Relaxed structures: Fm-3m NaBr(110) on P4/mmm K2PdCl4(001)

6 cells of NaBr(110) on 3 of K2PdCl4(001), with [1-1-2] along [100]; the film is strained by +3.0% and −2.9% in the plane and −0.1% along its normal. The learned potential PET-MAD placed the film on the substrate, for up to three pairs of terminations. DFT then relaxed up to 6 Å on each side of the interface, with the rest of the substrate held and the rest of the film rigid, and the same atoms of each slab alone.

The interface (54 Br, 60 Cl, 30 K, 54 Na and 15 Pd atoms), relaxed in r2SCAN+rVV10:
213
Lattice="7.0043 0 0 0 21.0128 0 0 0 51.84" pbc="T T F"
K 0.012 3.504 6.688
K 0.012 10.508 6.688
K 0.012 17.512 6.688
Cl 1.639 1.634 8.391
Cl 5.358 1.631 8.371
Cl 1.641 5.364 8.398
Cl 5.36 5.363 8.386
Pd 7.002 7.001 8.428
Cl 1.639 8.639 8.391
Cl 5.358 8.635 8.371
Cl 1.641 12.369 8.398
Cl 5.36 12.367 8.386
Pd 7.002 14.005 8.428
Cl 1.639 15.643 8.391
Cl 5.358 15.639 8.371
Cl 1.641 19.373 8.398
Cl 5.36 19.371 8.386
Pd 7.002 21.01 8.428
K 3.504 0.002 10.352
K 3.504 7.006 10.352
K 3.504 14.011 10.352
K 7.001 3.503 10.458
K 7.001 10.508 10.458
K 7.001 17.512 10.458
Pd 0 0 12.424
Cl 1.637 1.637 12.424
Cl 5.367 1.637 12.424
Cl 1.637 5.367 12.424
Cl 5.367 5.367 12.424
Pd 0 7.004 12.424
Cl 1.637 8.641 12.424
Cl 5.367 8.641 12.424
Cl 1.637 12.371 12.424
Cl 5.367 12.371 12.424
Pd 0 14.008 12.424
Cl 1.637 15.646 12.424
Cl 5.367 15.646 12.424
Cl 1.637 19.376 12.424
Cl 5.367 19.376 12.424
K 3.502 0 14.43
K 0 3.502 14.43
K 3.502 7.004 14.43
K 0 10.506 14.43
K 3.502 14.008 14.43
K 0 17.511 14.43
Pd 0 0 16.435
Cl 1.637 1.637 16.435
Cl 5.367 1.637 16.435
Cl 1.637 5.367 16.435
Cl 5.367 5.367 16.435
Pd 0 7.004 16.435
Cl 1.637 8.641 16.435
Cl 5.367 8.641 16.435
Cl 1.637 12.371 16.435
Cl 5.367 12.371 16.435
Pd 0 14.008 16.435
Cl 1.637 15.646 16.435
Cl 5.367 15.646 16.435
Cl 1.637 19.376 16.435
Cl 5.367 19.376 16.435
K 3.502 0 18.441
K 0 3.502 18.441
K 3.502 7.004 18.441
K 0 10.506 18.441
K 3.502 14.008 18.441
K 0 17.511 18.441
Pd 0 0 20.447
Cl 1.637 1.637 20.447
Cl 5.367 1.637 20.447
Cl 1.637 5.367 20.447
Cl 5.367 5.367 20.447
Pd 0 7.004 20.447
Cl 1.637 8.641 20.447
Cl 5.367 8.641 20.447
Cl 1.637 12.371 20.447
Cl 5.367 12.371 20.447
Pd 0 14.008 20.447
Cl 1.637 15.646 20.447
Cl 5.367 15.646 20.447
Cl 1.637 19.376 20.447
Cl 5.367 19.376 20.447
K 0.031 10.463 22.43
K 3.552 14.006 22.425
K 3.496 20.992 22.449
K 6.866 3.441 22.523
K 3.504 7.058 22.473
K 0.131 17.582 22.529
Cl 6.284 14.937 23.694
Cl 1.215 5.687 23.931
Cl 5.367 1.576 24.389
Cl 1.605 1.652 24.494
Cl 5.425 19.292 24.513
Cl 1.679 19.369 24.472
Pd 0.018 20.977 24.452
Cl 5.06 5.515 24.724
Cl 1.303 8.829 24.743
Pd 6.687 7.16 24.824
Cl 2.324 15.449 24.839
Cl 6.262 11.973 24.93
Pd 0.809 13.692 24.891
Cl 5.261 8.555 25.994
K 3.555 0.016 26.171
Cl 2.258 12.433 26.166
K 4.869 14.344 26.314
K 2.66 6.619 26.381
Na 0.302 10.466 27.106
Br 0.357 5.285 28.335
Br 0.023 15.796 28.349
Br 4.864 1.754 28.482
Na 5.205 7.355 28.522
Br 2.489 8.866 28.512
Br 4.99 12.18 28.542
Br 2.479 19.284 28.532
Na 0.16 0.012 28.624
Na 2.231 13.783 28.57
Na 2.557 3.488 28.696
Na 4.808 17.57 28.689
Na 6.083 3.614 30.433
Br 3.793 5.37 30.379
Br 3.611 15.709 30.423
Na 1.398 7.121 30.508
Na 3.718 10.54 30.517
Na 6.02 13.94 30.52
Na 1.292 17.445 30.468
Na 3.686 0.026 30.574
Br 1.346 1.76 30.55
Br 6.016 19.295 30.567
Br 6.074 8.806 30.657
Br 1.362 12.257 30.663
Br 4.871 1.802 32.595
Na 2.57 3.582 32.636
Br 0.225 5.257 32.587
Na 4.897 7.067 32.631
Na 0.207 10.534 32.64
Na 2.516 13.995 32.642
Br 0.169 15.801 32.602
Na 4.824 17.485 32.644
Br 2.517 19.27 32.609
Na 0.192 0.026 32.692
Br 2.55 8.759 32.67
Br 4.865 12.3 32.681
Na 3.701 0.025 34.716
Br 1.366 1.776 34.716
Na 6.036 3.527 34.716
Br 3.701 5.278 34.716
Na 1.366 7.029 34.716
Br 6.036 8.781 34.716
Na 3.701 10.532 34.716
Br 1.366 12.283 34.716
Na 6.036 14.034 34.716
Br 3.701 15.785 34.716
Na 1.366 17.536 34.716
Br 6.036 19.287 34.716
Na 0.199 0.025 36.797
Br 4.868 1.776 36.797
Na 2.534 3.527 36.797
Br 0.199 5.278 36.797
Na 4.868 7.029 36.797
Br 2.534 8.781 36.797
Na 0.199 10.532 36.797
Br 4.868 12.283 36.797
Na 2.534 14.034 36.797
Br 0.199 15.785 36.797
Na 4.868 17.536 36.797
Br 2.534 19.287 36.797
Na 3.701 0.025 38.877
Br 1.366 1.776 38.877
Na 6.036 3.527 38.877
Br 3.701 5.278 38.877
Na 1.366 7.029 38.877
Br 6.036 8.781 38.877
Na 3.701 10.532 38.877
Br 1.366 12.283 38.877
Na 6.036 14.034 38.877
Br 3.701 15.785 38.877
Na 1.366 17.536 38.877
Br 6.036 19.287 38.877
Na 0.199 0.025 40.927
Na 2.534 3.527 40.927
Na 4.869 7.029 40.927
Na 0.199 10.531 40.927
Na 2.534 14.034 40.927
Na 4.869 17.536 40.927
Br 4.871 1.775 40.975
Br 0.201 5.277 40.975
Br 2.536 8.78 40.975
Br 4.871 12.282 40.975
Br 0.201 15.784 40.975
Br 2.536 19.286 40.975
Br 1.373 1.774 43.003
Br 3.708 5.276 43.003
Br 6.043 8.778 43.003
Br 1.373 12.28 43.003
Br 3.708 15.783 43.003
Br 6.043 19.285 43.003
Na 3.712 0.028 43.135
Na 6.046 3.53 43.135
Na 1.377 7.032 43.135
Na 3.712 10.534 43.135
Na 6.046 14.037 43.135
Na 1.377 17.539 43.135
Na 0.206 0.022 44.926
Na 2.541 3.524 44.926
Na 4.875 7.026 44.926
Na 0.206 10.528 44.926
Na 2.541 14.03 44.926
Na 4.875 17.532 44.926
Br 4.879 1.774 45.163
Br 0.209 5.276 45.163
Br 2.544 8.778 45.163
Br 4.879 12.281 45.163
Br 0.209 15.783 45.163
Br 2.544 19.285 45.163

The strained slab of Fm-3m NaBr(110) alone (54 Br and 54 Na atoms), relaxed in r2SCAN+rVV10:
108
Lattice="7.0043 0 0 0 21.0128 0 0 0 30.24" pbc="T T F"
Br 4.88 1.775 6.757
Br 0.207 5.277 6.753
Br 2.541 8.781 6.754
Br 4.875 12.284 6.758
Br 0.208 15.784 6.757
Br 2.542 19.289 6.754
Na 0.204 0.026 6.985
Na 2.543 3.525 6.984
Na 4.875 7.03 6.983
Na 0.202 10.536 6.985
Na 2.539 14.034 6.987
Na 4.874 17.535 6.985
Na 3.71 0.028 8.772
Na 6.046 3.532 8.774
Na 1.374 7.032 8.767
Na 3.706 10.532 8.775
Na 6.043 14.038 8.775
Na 1.374 17.54 8.77
Br 1.374 1.776 8.914
Br 3.707 5.281 8.912
Br 6.043 8.782 8.912
Br 1.371 12.284 8.915
Br 3.707 15.787 8.914
Br 6.043 19.288 8.914
Br 4.873 1.777 10.945
Br 0.202 5.278 10.944
Br 2.538 8.782 10.944
Br 4.873 12.284 10.947
Br 0.203 15.786 10.946
Br 2.537 19.287 10.945
Na 0.205 0.028 10.991
Na 2.54 3.53 10.991
Na 4.873 7.033 10.989
Na 0.204 10.534 10.991
Na 2.54 14.037 10.992
Na 4.873 17.54 10.992
Na 3.703 0.027 13.039
Br 1.369 1.778 13.039
Na 6.038 3.529 13.039
Br 3.703 5.28 13.039
Na 1.369 7.031 13.039
Br 6.038 8.782 13.039
Na 3.703 10.533 13.039
Br 1.369 12.284 13.039
Na 6.038 14.035 13.039
Br 3.703 15.786 13.039
Na 1.369 17.538 13.039
Br 6.038 19.289 13.039
Na 0.201 0.027 15.12
Br 4.871 1.778 15.12
Na 2.536 3.529 15.12
Br 0.201 5.28 15.12
Na 4.871 7.031 15.12
Br 2.536 8.782 15.12
Na 0.201 10.533 15.12
Br 4.871 12.284 15.12
Na 2.536 14.035 15.12
Br 0.201 15.786 15.12
Na 4.871 17.538 15.12
Br 2.536 19.289 15.12
Na 3.703 0.027 17.201
Br 1.369 1.778 17.201
Na 6.038 3.529 17.201
Br 3.703 5.28 17.201
Na 1.369 7.031 17.201
Br 6.038 8.782 17.201
Na 3.703 10.533 17.201
Br 1.369 12.284 17.201
Na 6.038 14.035 17.201
Br 3.703 15.786 17.201
Na 1.369 17.538 17.201
Br 6.038 19.289 17.201
Na 0.202 0.027 19.25
Br 4.873 1.777 19.299
Na 2.536 3.529 19.25
Br 0.204 5.279 19.299
Na 4.871 7.031 19.25
Br 2.539 8.781 19.299
Na 0.202 10.533 19.25
Br 4.873 12.283 19.299
Na 2.536 14.035 19.25
Br 0.204 15.785 19.299
Na 4.871 17.537 19.25
Br 2.539 19.288 19.299
Br 1.375 1.776 21.326
Br 3.71 5.278 21.326
Br 6.045 8.78 21.326
Br 1.375 12.282 21.326
Br 3.71 15.784 21.326
Br 6.045 19.286 21.326
Na 3.714 0.03 21.459
Na 6.049 3.532 21.459
Na 1.379 7.034 21.459
Na 3.714 10.536 21.459
Na 6.049 14.038 21.459
Na 1.379 17.54 21.459
Na 0.208 0.023 23.25
Na 2.543 3.525 23.25
Na 4.878 7.027 23.25
Na 0.208 10.53 23.25
Na 2.543 14.032 23.25
Na 4.878 17.534 23.25
Br 4.881 1.776 23.487
Br 0.212 5.278 23.487
Br 2.546 8.78 23.487
Br 4.881 12.282 23.487
Br 0.212 15.784 23.487
Br 2.546 19.287 23.487
